Relaxed surfaces of YAg8 (I4/mmm)

Miller indices refer to the conventional cell with roughly a = 8.9 Å, c = 4.2 Å. A slab's termination, or an adsorbate's site, needn't be the most stable one. Unless it was free, the lattice is the bulk crystal's, which may come from another functional.

A (110) slab with H2O added as an adsorbate (32 Ag, 2 H, 1 O and 4 Y atoms), relaxed in r2SCAN with the first 18 atoms held:
39
Lattice="2.1543 6.2303 0 -8.6173 0 0 0 0 25.8253" pbc="T T F"
Ag -4.309 0 6.393
Ag 0 0 6.393
Ag -6.463 2.115 6.467
Ag -2.154 2.115 6.467
Ag -4.309 4.115 6.467
Ag 0 4.115 6.467
Y -6.463 0 8.52
Y -2.154 0 8.52
Ag -4.309 2.141 8.546
Ag 0 2.141 8.546
Ag -6.463 4.089 8.546
Ag -2.154 4.089 8.546
Ag -4.309 0 10.675
Ag 0 0 10.675
Ag -6.463 2.104 10.655
Ag -2.154 2.104 10.655
Ag -4.309 4.126 10.655
Ag 0 4.126 10.655
Ag -6.463 0 12.641
Ag 0 6.226 12.64
Ag -4.311 2.109 12.665
Ag 0.006 2.109 12.671
Ag -6.465 4.118 12.657
Ag -2.159 4.123 12.663
Ag -2.151 2.137 14.761
Ag -6.465 2.159 14.809
Ag -4.315 4.082 14.805
Ag 0.003 4.087 14.807
Y -6.459 6.209 14.782
Y -2.159 6.228 14.783
Ag -4.289 2.087 16.845
Ag -0.03 2.068 16.831
Ag -2.152 4.12 16.843
Ag -6.456 0.003 16.91
Ag -2.166 0.004 16.913
Ag -6.463 4.163 16.913
H -6.67 2.219 19.015
O -6.572 3.151 19.256
H -7.423 3.398 19.637

A (110) slab with NH3 added as an adsorbate (32 Ag, 3 H, 1 N and 4 Y atoms), relaxed in r2SCAN with the first 18 atoms held:
40
Lattice="2.1543 6.2303 0 -8.6173 0 0 0 0 25.8253" pbc="T T F"
Ag -4.309 0 6.393
Ag 0 0 6.393
Ag -6.463 2.115 6.467
Ag -2.154 2.115 6.467
Ag -4.309 4.115 6.467
Ag 0 4.115 6.467
Y -6.463 0 8.52
Y -2.154 0 8.52
Ag -4.309 2.141 8.546
Ag 0 2.141 8.546
Ag -6.463 4.089 8.546
Ag -2.154 4.089 8.546
Ag -4.309 0 10.675
Ag 0 0 10.675
Ag -6.463 2.104 10.655
Ag -2.154 2.104 10.655
Ag -4.309 4.126 10.655
Ag 0 4.126 10.655
Ag -2.155 0 12.643
Ag -4.307 6.225 12.641
Ag -4.301 2.108 12.674
Ag -0.002 2.108 12.666
Ag -6.465 4.122 12.664
Ag -2.157 4.121 12.653
Ag -6.457 2.138 14.753
Ag -2.155 2.158 14.799
Ag -4.297 4.082 14.823
Ag -0.012 4.081 14.813
Y -6.465 6.219 14.785
Y -2.15 6.203 14.79
Ag -4.339 2.056 16.845
Ag 0.03 2.081 16.841
Ag -6.483 0.004 16.916
Ag -2.133 0.015 16.911
Ag -6.46 4.112 16.851
Ag -2.156 4.125 16.94
N -2.136 3.531 19.277
H -2.13 2.521 19.37
H -1.316 3.898 19.744
H -2.957 3.889 19.75

A (301) slab (32 Ag and 4 Y atoms), relaxed in r2SCAN:
36
Lattice="8.977 0 0 4.653 7.677 0 0 0 22.6631" pbc="T T F"
Ag 4.586 0.809 7.615
Ag 1.549 0.873 7.591
Y 6.109 3.441 7.591
Ag 3.069 3.503 7.615
Ag 7.597 0.851 7.795
Ag 9.177 3.456 7.834
Ag 10.689 6.02 7.777
Ag 4.666 6.056 7.795
Ag 7.712 6.057 7.834
Y 3.074 1.731 9.998
Ag 9.023 1.737 10.13
Ag 7.625 4.294 10.142
Ag 6.163 6.816 10.13
Ag 6.11 1.74 10.152
Ag 4.655 4.323 10.152
Ag 10.607 4.341 10.161
Ag 9.21 6.821 10.161
Ag 12.154 6.845 10.152
Ag 3.056 0.01 12.533
Ag 5.969 0.008 12.512
Ag 1.592 2.608 12.533
Ag 4.579 2.579 12.512
Ag 7.522 2.604 12.502
Ag 3.1 5.101 12.512
Ag 6.125 5.083 12.502
Ag 9.107 5.13 12.521
Y 0.028 0.016 12.665
Ag 9.02 3.367 14.829
Ag 7.555 5.968 14.829
Ag 4.482 0.896 14.868
Ag 3.089 3.369 14.868
Ag 6.043 3.404 14.886
Ag 7.493 0.938 15.048
Ag 4.686 5.922 15.048
Ag 1.553 0.874 15.073
Y 10.623 5.983 15.072

A (301) slab with H2O added as an adsorbate (32 Ag, 2 H, 1 O and 4 Y atoms), relaxed in r2SCAN with the first 18 atoms held:
39
Lattice="-4.324 7.677 0 -8.977 0 0 0 0 22.6631" pbc="T T F"
Ag -7.428 0.873 6.341
Y -2.868 3.441 6.341
Ag -4.391 0.809 6.365
Ag -5.908 3.503 6.365
Ag -1.38 0.851 6.545
Ag -7.265 6.02 6.527
Ag -4.311 6.056 6.545
Ag -8.777 3.456 6.584
Ag -10.242 6.057 6.584
Y -5.903 1.731 8.748
Ag -8.931 1.737 8.88
Ag -2.867 1.74 8.902
Ag -10.329 4.294 8.892
Ag -7.347 4.341 8.911
Ag -4.322 4.323 8.902
Ag -11.791 6.816 8.88
Ag -8.744 6.821 8.911
Ag -5.8 6.845 8.902
Ag -10.435 2.606 11.243
Ag -5.92 0.003 11.29
Ag -3.007 0.001 11.278
Ag -7.385 2.611 11.283
Ag -4.392 2.58 11.262
Ag -11.823 5.087 11.253
Ag -8.826 5.14 11.286
Ag -5.883 5.108 11.278
Y -8.944 0.022 11.391
Ag -4.488 0.888 13.618
Ag -8.96 3.354 13.567
Ag -5.88 3.366 13.607
Ag -2.924 3.405 13.645
Ag -10.402 5.947 13.593
Ag -7.416 0.874 13.789
Ag -1.497 0.919 13.772
Ag -4.306 5.912 13.766
Y -7.351 5.965 13.973
O -7.649 5.255 16.22
H -7.162 4.419 16.306
H -8.586 5.009 16.3

A (301) slab with NH3 added as an adsorbate (32 Ag, 3 H, 1 N and 4 Y atoms), relaxed in r2SCAN with the first 18 atoms held:
40
Lattice="-4.324 7.677 0 -8.977 0 0 0 0 22.6631" pbc="T T F"
Ag -7.428 0.873 6.341
Y -2.868 3.441 6.341
Ag -4.391 0.809 6.365
Ag -5.908 3.503 6.365
Ag -1.38 0.851 6.545
Ag -7.265 6.02 6.527
Ag -4.311 6.056 6.545
Ag -8.777 3.456 6.584
Ag -10.242 6.057 6.584
Y -5.903 1.731 8.748
Ag -8.931 1.737 8.88
Ag -2.867 1.74 8.902
Ag -10.329 4.294 8.892
Ag -7.347 4.341 8.911
Ag -4.322 4.323 8.902
Ag -11.791 6.816 8.88
Ag -8.744 6.821 8.911
Ag -5.8 6.845 8.902
Ag -5.917 0.005 11.293
Ag -3.005 0.004 11.272
Ag -10.425 2.609 11.252
Ag -7.386 2.613 11.292
Ag -4.389 2.583 11.263
Ag -11.819 5.086 11.252
Ag -8.831 5.137 11.278
Ag -5.877 5.104 11.271
Y -8.941 0.02 11.388
Ag -4.486 0.898 13.616
Ag -8.948 3.37 13.592
Ag -5.881 3.374 13.615
Ag -2.923 3.408 13.645
Ag -10.402 5.951 13.592
Ag -7.416 0.877 13.789
Ag -1.493 0.929 13.762
Ag -4.302 5.916 13.761
Y -7.351 5.971 13.945
N -7.413 5.948 16.394
H -7.519 4.998 16.738
H -8.204 6.49 16.731
H -6.569 6.338 16.805
